Relaxed surfaces of Cu3Mg (Pm-3m)

Miller indices refer to the conventional cell with roughly a = 3.8 Å. A slab's termination, or an adsorbate's site, needn't be the most stable one. Unless it was free, the lattice is the bulk crystal's, which may come from another functional.

A (111) slab (21 Cu and 7 Mg atoms), relaxed in r2SCAN:
28
Lattice="5.2681 0 0 2.6341 4.5623 0 0 0 27.2243" pbc="T T F"
Mg 5.268 3.042 6.849
Cu 1.291 0.746 7.288
Cu 3.977 0.746 7.288
Cu 2.634 3.071 7.288
Cu 5.268 1.566 9.308
Cu 3.99 3.78 9.308
Cu 6.546 3.78 9.308
Mg 2.634 1.521 9.362
Mg 0 0 11.436
Cu 3.955 2.283 11.48
Cu 6.581 2.283 11.48
Cu 5.268 4.558 11.48
Cu 1.317 0.76 13.612
Cu 3.951 0.76 13.612
Cu 2.634 3.042 13.612
Mg 5.268 3.042 13.612
Cu 5.268 1.525 15.744
Cu 3.955 3.8 15.744
Cu 6.581 3.8 15.744
Mg 2.634 1.521 15.788
Mg 0 0 17.863
Cu 3.99 2.304 17.916
Cu 6.546 2.304 17.916
Cu 5.268 4.518 17.916
Cu 1.343 0.775 19.936
Cu 3.926 0.775 19.936
Cu 2.634 3.012 19.936
Mg 5.268 3.042 20.376

A (100) slab (12 Cu and 4 Mg atoms), relaxed in r2SCAN with the first 8 atoms held:
16
Lattice="3.7251 0 0 0 3.7251 0 0 0 27.358" pbc="T T F"
Mg 0 0 10.885
Cu 1.863 1.863 10.885
Cu 1.863 0 12.748
Cu 0 1.863 12.748
Mg 0 0 14.61
Cu 1.863 1.863 14.61
Cu 1.863 0 16.473
Cu 0 1.863 16.473
Mg 0 0 6.96
Cu 1.863 1.863 7.458
Cu 1.863 0 9.031
Cu 0 1.863 9.031
Mg 0 0 18.33
Cu 1.863 1.863 18.355
Cu 1.863 0 20.125
Cu 0 1.863 20.125

A (221) slab (27 Cu and 9 Mg atoms), relaxed in r2SCAN:
36
Lattice="5.2681 0 0 2.6341 7.9022 0 0 0 25.4954" pbc="T T F"
Cu 2.562 6.12 7.317
Mg 5.196 7.048 7.718
Cu 5.196 0.491 7.869
Mg 2.562 2.467 8.498
Cu 3.997 4.666 8.523
Cu 6.394 4.666 8.523
Cu 5.196 2.588 9.143
Cu 1.339 0.522 9.802
Cu 3.784 0.522 9.802
Mg 2.562 6.22 10.04
Cu 5.196 6.154 10.286
Cu 3.842 3.956 10.883
Cu 6.549 3.956 10.883
Cu 2.562 1.885 11.494
Mg 5.196 1.783 11.616
Cu 3.853 7.416 12.094
Cu 6.539 7.416 12.094
Cu 2.562 5.268 12.748
Mg 5.196 5.268 12.748
Cu 1.271 3.121 13.402
Cu 3.853 3.121 13.402
Mg 2.562 0.851 13.879
Cu 5.196 0.749 14.002
Cu 3.842 6.58 14.613
Cu 6.549 6.58 14.613
Cu 5.196 4.382 15.209
Mg 2.562 4.316 15.455
Cu 1.15 2.112 15.693
Cu 3.973 2.112 15.693
Cu 2.562 0.046 16.353
Mg 5.196 0.167 16.997
Cu 3.997 5.871 16.972
Cu 6.394 5.871 16.972
Cu 2.562 2.143 17.627
Mg 5.196 3.489 17.777
Cu 2.562 4.416 18.178

A (211) slab (42 Cu and 14 Mg atoms), relaxed in r2SCAN:
56
Lattice="5.2681 0 0 0 12.9043 0 0 0 24.9655" pbc="T T F"
Mg 2.634 10.729 7.11
Cu 0 11.127 7.523
Cu 1.377 0.09 8.025
Cu 3.891 0.09 8.025
Cu 1.352 6.322 8.12
Cu 3.916 6.322 8.12
Mg 0 2.296 8.331
Mg 0 8.596 8.292
Cu 2.634 8.497 8.742
Cu 2.634 2.157 8.807
Cu 1.361 4.238 9.452
Cu 3.907 4.238 9.452
Cu 1.358 10.63 9.476
Cu 3.91 10.63 9.476
Cu 0 0.012 10.161
Cu 0 6.468 10.19
Mg 2.634 12.842 10.246
Mg 2.634 6.403 10.286
Cu 1.274 2.125 10.93
Cu 3.994 2.125 10.93
Cu 1.283 8.58 10.943
Cu 3.985 8.58 10.943
Mg 0 4.317 11.708
Mg 0 10.781 11.731
Cu 2.634 4.254 11.758
Cu 2.634 10.713 11.756
Cu 1.317 0 12.483
Cu 3.951 0 12.483
Cu 1.317 6.452 12.483
Cu 3.951 6.452 12.483
Mg 2.634 2.124 13.235
Cu 0 2.191 13.21
Cu 0 8.65 13.208
Mg 2.634 8.587 13.258
Cu 1.351 4.324 14.023
Cu 3.917 4.324 14.023
Cu 1.36 10.779 14.036
Cu 3.908 10.779 14.036
Mg 0 0.063 14.72
Mg 0 6.501 14.679
Cu 2.634 6.436 14.775
Cu 2.634 12.892 14.804
Cu 1.276 2.274 15.489
Cu 3.992 2.274 15.489
Cu 1.273 8.667 15.513
Cu 3.995 8.667 15.513
Cu 0 4.407 16.224
Cu 0 10.747 16.158
Mg 2.634 10.609 16.634
Mg 2.634 4.308 16.673
Cu 1.282 6.582 16.845
Cu 3.986 6.582 16.845
Cu 1.257 12.814 16.941
Cu 4.011 12.814 16.941
Cu 2.634 1.777 17.443
Mg 0 2.175 17.855
